Relaxed point defects in SrTi2O5 (Cmcm)

Each is one defect in a periodic cell, named by the atoms that it adds and removes. Nearby atoms may have rearranged, and its site needn't be the most stable one. Unless it was free, the lattice is the bulk crystal's, which may come from another functional.

Na in place of one Sr atom (NaO50Sr9Ti20, charge +1), loosely relaxed in r2SCAN:
80
Lattice="0 0 -10.0269 0 10.0517 0 9.6823 5.0259 0" pbc="T T T"
O 5.852 3.306 -9.727
O 3.865 8.283 -9.674
O 7.729 8.311 -9.698
O 9.681 13.251 -9.696
O 1.94 3.296 -9.619
Ti 3.98 3.66 -9.461
Ti 9.629 8.645 -9.429
Ti 5.797 8.658 -9.429
Ti 7.816 13.722 -9.396
Ti 1.915 8.433 -9.304
O -0.001 5.451 -8.934
O 3.921 5.487 -8.932
O 7.827 5.454 -8.915
O 5.822 10.475 -8.927
O 1.746 10.172 -8.275
O 3.939 3.287 -7.523
Sr 1.962 5.299 -7.52
Sr 5.861 5.785 -7.523
Na 9.48 5.993 -7.523
O 1.967 7.784 -7.523
O 5.808 8.234 -7.523
O 9.646 8.272 -7.521
Sr 7.762 10.777 -7.525
Sr 3.934 10.925 -7.52
O 7.705 13.222 -7.526
O 1.745 10.17 -6.768
O 3.922 5.487 -6.112
O 7.827 5.453 -6.13
O 5.826 10.473 -6.118
O 9.678 10.477 -6.111
Ti 1.913 8.431 -5.74
Ti 3.98 3.661 -5.581
Ti 9.629 8.644 -5.616
Ti 5.799 8.658 -5.614
Ti 7.815 13.729 -5.647
O 1.941 3.298 -5.423
O 3.865 8.282 -5.372
O 5.853 3.304 -5.32
O 7.728 8.309 -5.344
O 9.679 13.25 -5.35
O 3.856 11.804 -4.811
O 1.948 6.762 -4.654
O 5.843 6.76 -4.673
O 0.033 1.792 -4.631
O 7.722 11.75 -4.615
Ti 1.931 1.635 -4.352
Ti 3.928 6.443 -4.449
Ti 7.777 6.409 -4.411
Ti 5.803 11.435 -4.416
Ti 9.606 11.419 -4.427
O 1.935 9.84 -4.276
O 3.899 4.599 -3.907
O 7.832 4.599 -3.899
O 5.73 9.622 -3.898
O 9.661 9.604 -3.904
O 2.023 2.008 -2.51
Sr 5.859 4.284 -2.508
Sr 1.94 4.711 -2.512
O 7.759 6.841 -2.512
O 0.064 6.851 -2.508
O 3.855 6.872 -2.509
Sr 0.111 9.315 -2.508
Sr 3.766 9.343 -2.507
Sr 7.706 9.281 -2.509
O 5.698 11.876 -2.509
O 3.895 4.599 -1.111
O 7.833 4.6 -1.119
O 5.733 9.623 -1.119
O 9.663 9.604 -1.114
Ti 1.932 1.637 -0.667
O 1.935 9.842 -0.74
Ti 3.928 6.441 -0.571
Ti 7.777 6.404 -0.598
Ti 5.803 11.437 -0.602
Ti 9.61 11.42 -0.591
O 0.032 1.794 -0.39
O 1.947 6.763 -0.364
O 7.722 11.754 -0.396
O 5.844 6.76 -0.345
O 3.855 11.805 -0.21

Na in place of one Sr atom (NaO100Sr19Ti40, charge -1), relaxed in r2SCAN:
160
Lattice="7.7458 0 10.0269 -7.7458 -10.0517 0 3.8729 -10.0517 -10.0269" pbc="T T T"
O 0.004 -14.649 -8.919
O -3.872 -16.922 -7.517
O 0.007 -16.897 -7.52
Sr 1.939 -14.356 -7.518
Sr -1.93 -14.343 -7.518
O 1.895 -11.908 -7.52
Na 3.876 -9.216 -7.521
O -3.869 -14.662 -6.127
O 0.003 -14.648 -6.117
O 2.063 -9.617 -6.14
O 5.682 -9.618 -6.14
Ti -3.869 -16.495 -5.634
Ti -0.003 -16.472 -5.598
Ti -1.909 -11.448 -5.607
Ti 1.988 -11.409 -5.637
Ti 5.76 -11.41 -5.637
O -1.936 -16.816 -5.35
O 1.939 -6.766 -5.35
O 1.933 -16.828 -5.34
O 0.021 -11.777 -5.336
O 3.873 -11.832 -5.328
O -0.02 -18.375 -4.725
O -1.925 -13.327 -4.69
O 1.945 -13.345 -4.674
O 0.017 -8.321 -4.709
O 3.876 -8.251 -4.562
Ti -3.864 -13.683 -4.431
Ti 0.025 -13.67 -4.424
Ti 3.873 -13.701 -4.41
Ti 1.964 -8.66 -4.436
Ti 5.786 -8.661 -4.436
O -3.868 -15.489 -3.914
O 0.008 -15.499 -3.904
O 3.872 -15.526 -3.899
O -1.942 -10.472 -3.906
O 1.944 -10.47 -3.911
O 5.808 -10.47 -3.911
O 1.892 -18.28 -2.524
Sr -1.937 -15.813 -2.513
Sr 1.937 -15.824 -2.487
O 3.878 -13.258 -2.5
O -3.871 -13.24 -2.507
O 0.001 -13.237 -2.501
Sr -3.877 -10.78 -2.499
Sr 0.003 -10.772 -2.512
Sr 3.877 -10.804 -2.501
Sr 7.746 -10.767 -2.504
O -1.935 -8.218 -2.506
O 1.909 -8.225 -2.492
O 5.858 -8.222 -2.49
Sr 1.942 -5.767 -2.524
O -0.005 -15.497 -1.104
O 3.875 -15.496 -1.093
O -5.816 -10.47 -1.1
O -1.934 -10.474 -1.106
O 1.94 -10.482 -1.107
O 5.807 -10.477 -1.103
O 9.685 -10.471 -1.099
O 0.004 -5.473 -1.114
O 3.869 -5.45 -1.109
Ti 1.96 -18.715 -0.571
Ti -3.896 -13.671 -0.591
Ti -0.007 -13.668 -0.585
Ti 3.882 -13.689 -0.574
Ti 7.768 -13.666 -0.586
Ti -5.835 -8.664 -0.575
Ti -1.947 -8.658 -0.582
Ti 1.937 -8.658 -0.592
Ti 5.823 -8.654 -0.588
Ti 0.002 -3.65 -0.6
O 3.872 -18.305 -0.449
O -1.945 -13.329 -0.323
O 1.938 -13.335 -0.32
O 5.82 -13.328 -0.318
O -3.889 -8.32 -0.307
O -0.007 -8.327 -0.307
O 3.88 -8.315 -0.325
O 7.767 -8.322 -0.288
O -1.928 -3.293 -0.336
O 1.93 -3.294 -0.338
O 1.938 -16.816 0.34
O 5.81 -16.819 0.34
O -3.893 -11.78 0.326
O -0.005 -11.79 0.333
O 3.879 -11.792 0.342
O 7.766 -11.78 0.331
O -1.94 -6.773 0.326
O 1.938 -6.778 0.332
O 5.812 -6.769 0.324
O 0.002 -1.782 0.316
Ti 3.876 -16.499 0.623
Ti 1.941 -11.452 0.594
Ti -1.964 -11.449 0.594
Ti 5.836 -11.446 0.598
Ti 9.734 -11.414 0.627
Ti -3.877 -6.419 0.588
Ti -0.001 -6.438 0.591
Ti 3.876 -6.425 0.585
Ti 7.752 -6.421 0.59
Ti 1.889 -1.36 0.628
O -0.001 -14.65 1.11
O 3.879 -14.665 1.119
O -5.93 -9.618 1.129
O -1.976 -9.628 1.119
O 1.941 -9.632 1.112
O 5.843 -9.627 1.119
O 9.812 -9.618 1.129
O 0 -4.619 1.106
O 3.871 -4.603 1.105
Sr 1.939 -14.349 2.506
O -1.94 -11.894 2.503
O 1.931 -11.892 2.507
O 5.82 -11.889 2.511
Sr -3.947 -9.302 2.513
Sr -0.014 -9.347 2.505
Sr 3.89 -9.325 2.509
Sr 7.821 -9.313 2.503
O -0.006 -6.878 2.507
O 3.878 -6.857 2.507
O 7.739 -6.856 2.508
Sr 1.936 -4.304 2.507
Sr 5.805 -4.297 2.506
O 1.977 -1.857 2.506
O -1.971 -9.632 3.895
O 1.939 -9.633 3.901
O 5.848 -9.625 3.896
O 0.001 -4.62 3.91
O 3.871 -4.604 3.906
O 7.745 -4.602 3.901
Ti 1.942 -11.452 4.421
Ti -1.965 -11.449 4.417
Ti -0.002 -6.439 4.424
Ti 3.874 -6.424 4.427
Ti 7.752 -6.425 4.423
O -0.005 -11.794 4.681
O 3.88 -11.791 4.672
O 1.937 -6.779 4.681
O 5.812 -6.767 4.696
O 3.852 -1.731 4.681
O 1.937 -13.335 5.335
O -0.005 -8.324 5.336
O 3.882 -8.318 5.322
O 1.929 -3.295 5.349
O 5.799 -3.281 5.333
Ti -1.952 -8.657 5.604
Ti 1.938 -8.658 5.606
Ti 5.817 -8.657 5.596
Ti 3.847 -3.618 5.602
Ti 7.739 -3.622 5.591
O -1.938 -10.481 6.117
O 1.936 -10.483 6.121
O 3.86 -5.449 6.121
O 7.746 -5.45 6.114
Sr -0.004 -10.796 7.515
O 1.965 -8.226 7.504
Sr 1.934 -5.768 7.538
Sr 5.806 -5.754 7.51
O 3.875 -3.185 7.52
O 7.742 -3.204 7.511
O 3.878 -5.445 8.922

Na in place of one Sr atom (NaO100Sr19Ti40, atomic moments summing to 0.9 μB), relaxed in r2SCAN:
160
Lattice="7.7458 0 10.0269 -7.7458 -10.0517 0 3.8729 -10.0517 -10.0269" pbc="T T T"
O -0.02 -14.659 -8.914
Na 3.875 -9.305 -7.55
O -3.877 -16.997 -7.501
O 0.001 -16.905 -7.516
Sr -1.929 -14.362 -7.477
Sr 1.937 -14.371 -7.537
O 1.909 -11.915 -7.521
O 0.016 -14.657 -6.114
O 2.069 -9.621 -6.139
O 5.674 -9.629 -6.134
O -3.872 -14.776 -6.012
Ti -3.871 -16.684 -5.7
Ti 0.008 -16.487 -5.598
Ti -1.868 -11.445 -5.628
Ti 1.999 -11.414 -5.644
Ti 5.76 -11.422 -5.639
O 0.033 -11.776 -5.35
O -1.93 -16.849 -5.344
O 1.933 -16.844 -5.344
O 3.876 -11.836 -5.305
O 1.93 -6.801 -5.342
O -0.016 -18.392 -4.719
O -1.915 -13.302 -4.71
O 1.946 -13.348 -4.657
O 0.009 -8.336 -4.693
O 3.875 -8.264 -4.549
Ti 0.039 -13.676 -4.43
Ti 3.873 -13.715 -4.4
Ti -3.864 -13.481 -4.362
Ti 1.931 -8.681 -4.424
Ti 5.82 -8.683 -4.423
O -3.868 -15.384 -4.025
O 0.015 -15.509 -3.909
O 3.869 -15.541 -3.893
O -1.952 -10.484 -3.913
O 1.93 -10.48 -3.907
O 5.822 -10.484 -3.902
Sr 1.935 -5.767 -2.564
O 1.892 -18.28 -2.524
Sr -1.933 -15.811 -2.55
Sr 1.935 -15.815 -2.477
O -0.002 -13.255 -2.502
O 3.881 -13.277 -2.479
O -3.865 -13.144 -2.55
Sr -0.004 -10.796 -2.51
Sr 3.872 -10.82 -2.508
Sr 7.748 -10.803 -2.492
Sr -3.88 -10.634 -2.458
O -1.961 -8.235 -2.505
O 1.908 -8.222 -2.487
O 5.859 -8.221 -2.485
O 3.868 -5.417 -1.156
O -0.025 -15.508 -1.106
O 3.879 -15.505 -1.075
O -5.84 -10.473 -1.096
O -1.914 -10.473 -1.094
O 1.94 -10.488 -1.11
O 5.798 -10.482 -1.104
O 9.691 -10.479 -1.108
O 0.017 -5.482 -1.126
Ti 1.951 -18.728 -0.58
Ti -0.008 -13.674 -0.586
Ti 3.882 -13.674 -0.554
Ti 7.765 -13.682 -0.582
Ti -5.844 -8.667 -0.562
Ti -1.934 -8.657 -0.567
Ti 1.935 -8.666 -0.597
Ti 5.824 -8.661 -0.591
Ti 0.001 -3.658 -0.613
O 3.867 -18.304 -0.455
Ti -3.899 -13.667 -0.548
O 1.936 -3.29 -0.364
O -1.95 -13.328 -0.324
O 1.94 -13.346 -0.323
O 5.812 -13.335 -0.315
O -3.894 -8.336 -0.31
O -0.006 -8.329 -0.299
O 3.881 -8.307 -0.324
O 7.767 -8.331 -0.28
O -1.932 -3.316 -0.341
O 1.937 -16.82 0.34
O -3.892 -11.777 0.322
O -0.003 -11.801 0.328
O 3.875 -11.809 0.344
O 7.764 -11.789 0.319
O -1.939 -6.772 0.327
O 1.944 -6.779 0.317
O 5.807 -6.767 0.316
O -0.003 -1.794 0.313
O 5.802 -16.834 0.352
Ti 3.868 -16.501 0.571
Ti -1.959 -11.452 0.6
Ti 1.935 -11.458 0.592
Ti 5.838 -11.453 0.596
Ti 9.731 -11.424 0.619
Ti -3.88 -6.431 0.591
Ti 0.006 -6.437 0.586
Ti 3.874 -6.441 0.565
Ti 7.748 -6.423 0.588
Ti 1.882 -1.368 0.623
O 0.017 -14.652 1.109
O -5.932 -9.623 1.13
O -1.981 -9.629 1.125
O 1.944 -9.64 1.11
O 5.841 -9.637 1.118
O 9.81 -9.63 1.119
O 0.011 -4.617 1.094
O 3.862 -4.592 1.085
O 3.876 -14.688 1.157
Sr 1.932 -14.36 2.543
O -1.943 -11.904 2.498
O 1.923 -11.906 2.503
O 5.826 -11.908 2.505
Sr -3.953 -9.309 2.513
Sr -0.019 -9.328 2.497
Sr 3.892 -9.327 2.517
Sr 7.83 -9.304 2.49
O 0.001 -6.866 2.502
O 7.736 -6.852 2.507
O 3.878 -6.848 2.473
Sr 1.931 -4.323 2.519
Sr 5.811 -4.312 2.495
O 1.963 -1.868 2.505
O -1.973 -9.64 3.893
O 1.923 -9.635 3.89
O 5.866 -9.629 3.886
O -0.011 -4.622 3.918
O 3.877 -4.611 3.901
O 7.737 -4.608 3.903
Ti -1.98 -11.45 4.41
Ti 1.899 -11.447 4.403
Ti -0.004 -6.443 4.426
Ti 3.872 -6.429 4.423
Ti 7.739 -6.436 4.427
O 3.878 -11.79 4.637
O -0.017 -11.79 4.675
O 1.937 -6.783 4.669
O 5.81 -6.78 4.682
O 3.849 -1.743 4.675
O 1.928 -13.311 5.319
O -0.005 -8.332 5.341
O 3.881 -8.334 5.304
O 5.797 -3.283 5.334
O 1.928 -3.313 5.353
Ti -1.943 -8.671 5.61
Ti 1.934 -8.665 5.606
Ti 5.807 -8.672 5.595
Ti 3.845 -3.63 5.599
Ti 7.725 -3.622 5.584
O -1.943 -10.49 6.118
O 1.946 -10.488 6.113
O 3.862 -5.468 6.113
O 7.735 -5.458 6.107
Sr 0.003 -10.811 7.499
O 1.983 -8.235 7.499
Sr 1.937 -5.767 7.536
Sr 5.802 -5.765 7.515
O 3.869 -3.214 7.52
O 7.74 -3.214 7.502
O 3.874 -5.463 8.929

Na in place of one Sr atom (NaO50Sr9Ti20, charge +1), loosely relaxed in HSE06:
80
Lattice="0 0 -10.0269 0 10.0517 0 9.6823 5.0259 0" pbc="T T T"
O 5.85 3.295 -9.722
O 3.867 8.274 -9.68
O 7.729 8.301 -9.702
O 9.681 13.251 -9.701
O 1.937 3.286 -9.634
Ti 3.982 3.658 -9.466
Ti 9.628 8.647 -9.427
Ti 5.801 8.666 -9.428
Ti 7.813 13.732 -9.393
Ti 1.915 8.429 -9.302
O 7.809 5.448 -8.923
O 3.921 5.477 -8.94
O 5.825 10.471 -8.935
O 9.675 10.472 -8.94
O 1.773 10.154 -8.252
O 3.926 3.293 -7.523
Sr 1.96 5.316 -7.521
Sr 5.85 5.802 -7.523
Na 9.48 5.997 -7.521
O 1.96 7.791 -7.523
O 5.806 8.248 -7.522
O 9.654 8.285 -7.521
Sr 7.762 10.795 -7.524
Sr 3.948 10.938 -7.52
O 7.721 13.236 -7.525
O 1.773 10.153 -6.792
O 7.808 5.446 -6.122
O 3.921 5.477 -6.105
O 5.827 10.47 -6.11
O 9.673 10.472 -6.105
Ti 1.914 8.428 -5.741
Ti 3.983 3.658 -5.577
Ti 9.628 8.646 -5.618
Ti 5.802 8.665 -5.616
Ti 7.812 13.738 -5.649
O 1.938 3.287 -5.41
O 3.868 8.274 -5.365
O 5.852 3.294 -5.323
O 7.729 8.3 -5.341
O 9.679 13.25 -5.344
O 3.859 11.821 -4.784
O 1.949 6.772 -4.678
O 5.841 6.77 -4.676
O 0.027 1.798 -4.642
O 7.724 11.76 -4.616
Ti 3.933 6.439 -4.45
Ti 7.772 6.404 -4.405
Ti 5.81 11.43 -4.409
Ti 9.6 11.415 -4.429
Ti 1.924 1.629 -4.346
O 1.935 9.849 -4.281
O 3.9 4.604 -3.912
O 7.832 4.607 -3.902
O 5.735 9.629 -3.902
O 9.663 9.612 -3.909
O 1.994 1.994 -2.51
Sr 5.859 4.272 -2.508
Sr 1.941 4.679 -2.511
O 0.072 6.843 -2.507
O 7.757 6.839 -2.512
O 3.842 6.862 -2.509
Sr 0.097 9.299 -2.509
Sr 3.781 9.328 -2.508
Sr 7.709 9.275 -2.508
O 5.72 11.871 -2.509
O 3.898 4.605 -1.106
O 7.832 4.609 -1.115
O 5.736 9.63 -1.115
O 9.663 9.612 -1.108
Ti 1.925 1.63 -0.674
O 1.934 9.851 -0.736
Ti 3.933 6.438 -0.568
Ti 7.773 6.4 -0.605
Ti 5.81 11.432 -0.608
Ti 9.603 11.416 -0.589
O 0.025 1.799 -0.379
O 7.724 11.763 -0.397
O 1.948 6.773 -0.34
O 5.841 6.771 -0.343
O 3.859 11.821 -0.237

Na in place of one Sr atom (NaO50Sr9Ti20, atomic moments summing to 0.9 μB), relaxed in HSE06:
80
Lattice="0 0 -10.0269 0 10.0517 0 9.6823 5.0259 0" pbc="T T T"
O 1.947 3.276 -9.696
O 5.831 3.283 -9.703
O 3.864 8.315 -9.717
O 7.752 8.301 -9.68
O 9.679 13.295 -9.711
Ti 7.787 13.676 -9.488
Ti 0.032 3.602 -9.403
Ti 3.901 3.638 -9.437
Ti 1.889 8.701 -9.404
Ti 5.765 8.657 -9.44
O 0.015 5.421 -8.924
O 7.839 5.434 -8.882
O 3.915 5.45 -8.921
O 1.833 10.474 -8.918
O 5.767 10.473 -8.925
Na 0.015 0.814 -7.5
O 0 3.179 -7.525
O 3.894 3.216 -7.526
Sr 1.958 5.767 -7.528
Sr 5.861 5.776 -7.479
O 1.98 8.205 -7.533
O 5.812 8.231 -7.524
Sr 7.733 10.649 -7.544
Sr 3.8 10.828 -7.528
O 7.719 13.158 -7.514
O 0.014 5.418 -6.125
O 3.896 5.447 -6.12
O 1.829 10.474 -6.136
O 5.764 10.475 -6.126
O 7.848 5.349 -6.031
Ti 1.881 8.704 -5.653
Ti 7.783 13.499 -5.715
Ti 0.043 3.603 -5.65
Ti 3.893 3.632 -5.611
Ti 5.743 8.667 -5.614
O 1.951 3.274 -5.374
O 0.013 8.231 -5.353
O 5.81 3.258 -5.341
O 3.852 8.32 -5.349
O 7.749 8.316 -5.343
O 1.952 6.747 -4.667
O 5.804 6.799 -4.724
O 3.858 11.79 -4.711
O 7.745 11.78 -4.705
O 0.015 1.825 -4.575
Ti 1.912 1.39 -4.429
Ti 0.05 6.376 -4.411
Ti 3.858 6.422 -4.429
Ti 5.776 11.445 -4.423
Ti 7.752 6.615 -4.34
O 7.763 4.705 -4.08
O 0.025 4.598 -3.908
O 3.869 4.606 -3.918
O 1.935 9.633 -3.925
O 5.808 9.639 -3.912
Sr 5.824 4.33 -2.555
O 1.975 1.803 -2.507
Sr 1.953 4.237 -2.495
O 3.912 6.846 -2.505
O 7.689 6.897 -2.539
Sr 3.864 9.307 -2.503
Sr 7.754 9.383 -2.485
O 5.795 11.899 -2.51
O 9.669 11.88 -2.509
Sr 9.679 14.339 -2.55
O 0.018 4.604 -1.103
O 3.898 4.606 -1.104
O 7.754 4.622 -1.102
O 1.919 9.63 -1.107
O 5.813 9.642 -1.101
Ti 1.922 1.385 -0.594
Ti 0.03 6.39 -0.601
Ti 3.865 6.422 -0.589
Ti 5.801 11.455 -0.584
Ti 7.769 6.437 -0.462
O 9.677 6.818 -0.435
O 1.948 6.749 -0.338
O 5.831 6.774 -0.288
O 3.867 11.797 -0.3
O 7.746 11.792 -0.326

Na in place of one Sr atom (NaO50Sr9Ti20, charge -1), loosely relaxed in HSE06:
80
Lattice="0 0 -10.0269 0 10.0517 0 9.6823 5.0259 0" pbc="T T T"
O 1.936 3.271 -9.689
O 5.816 3.29 -9.711
O 0.003 8.272 -9.705
O 3.87 8.314 -9.711
O 7.749 8.297 -9.691
Ti 0.01 3.588 -9.403
Ti 3.903 3.631 -9.438
Ti 1.896 8.691 -9.399
Ti 5.797 8.656 -9.437
Ti 7.802 13.715 -9.4
O 0.006 5.413 -8.922
O 3.909 5.447 -8.924
O 7.855 5.446 -8.912
O 1.837 10.468 -8.913
O 5.783 10.472 -8.925
Na 0.006 0.825 -7.523
O 0.004 3.173 -7.521
O 3.882 3.209 -7.524
Sr 1.958 5.747 -7.521
Sr 5.88 5.791 -7.519
O 1.99 8.194 -7.525
O 5.81 8.235 -7.523
Sr 3.814 10.82 -7.522
Sr 7.735 10.775 -7.524
O 7.705 13.221 -7.529
O 0.004 5.411 -6.124
O 3.907 5.446 -6.121
O 7.857 5.442 -6.132
O 1.837 10.467 -6.132
O 5.785 10.471 -6.122
Ti 0.008 3.588 -5.646
Ti 3.906 3.627 -5.606
Ti 1.895 8.693 -5.639
Ti 5.798 8.655 -5.606
Ti 7.805 13.724 -5.64
O 1.938 3.268 -5.353
O 7.75 8.295 -5.352
O 5.819 3.29 -5.341
O 0.004 8.27 -5.343
O 3.87 8.316 -5.333
O 1.944 6.751 -4.689
O 5.823 6.768 -4.729
O 3.874 11.795 -4.727
O 7.751 11.777 -4.688
O 0.004 1.788 -4.569
Ti 1.917 1.399 -4.431
Ti 3.851 6.43 -4.437
Ti 7.759 6.422 -4.423
Ti 9.677 11.409 -4.418
Ti 5.829 11.456 -4.434
O 0.002 4.6 -3.915
O 3.863 4.61 -3.921
O 7.747 4.606 -3.922
O 1.938 9.635 -3.923
O 5.827 9.641 -3.917
O 1.997 1.813 -2.512
Sr 1.932 4.25 -2.51
Sr 5.811 4.311 -2.506
O 0.003 6.843 -2.509
O 7.689 6.836 -2.516
O 3.903 6.858 -2.51
Sr 0.001 9.291 -2.506
Sr 3.876 9.326 -2.512
Sr 7.755 9.272 -2.507
O 5.784 11.891 -2.509
O 0.003 4.6 -1.101
O 3.859 4.612 -1.099
O 7.748 4.611 -1.094
O 1.942 9.638 -1.097
O 5.826 9.642 -1.1
Ti 1.922 1.393 -0.588
Ti 0.001 6.386 -0.598
Ti 3.853 6.431 -0.586
Ti 7.761 6.417 -0.577
Ti 5.827 11.458 -0.587
O 0.003 1.79 -0.452
O 1.942 6.752 -0.329
O 5.822 6.769 -0.295
O 3.868 11.796 -0.295
O 7.749 11.782 -0.325
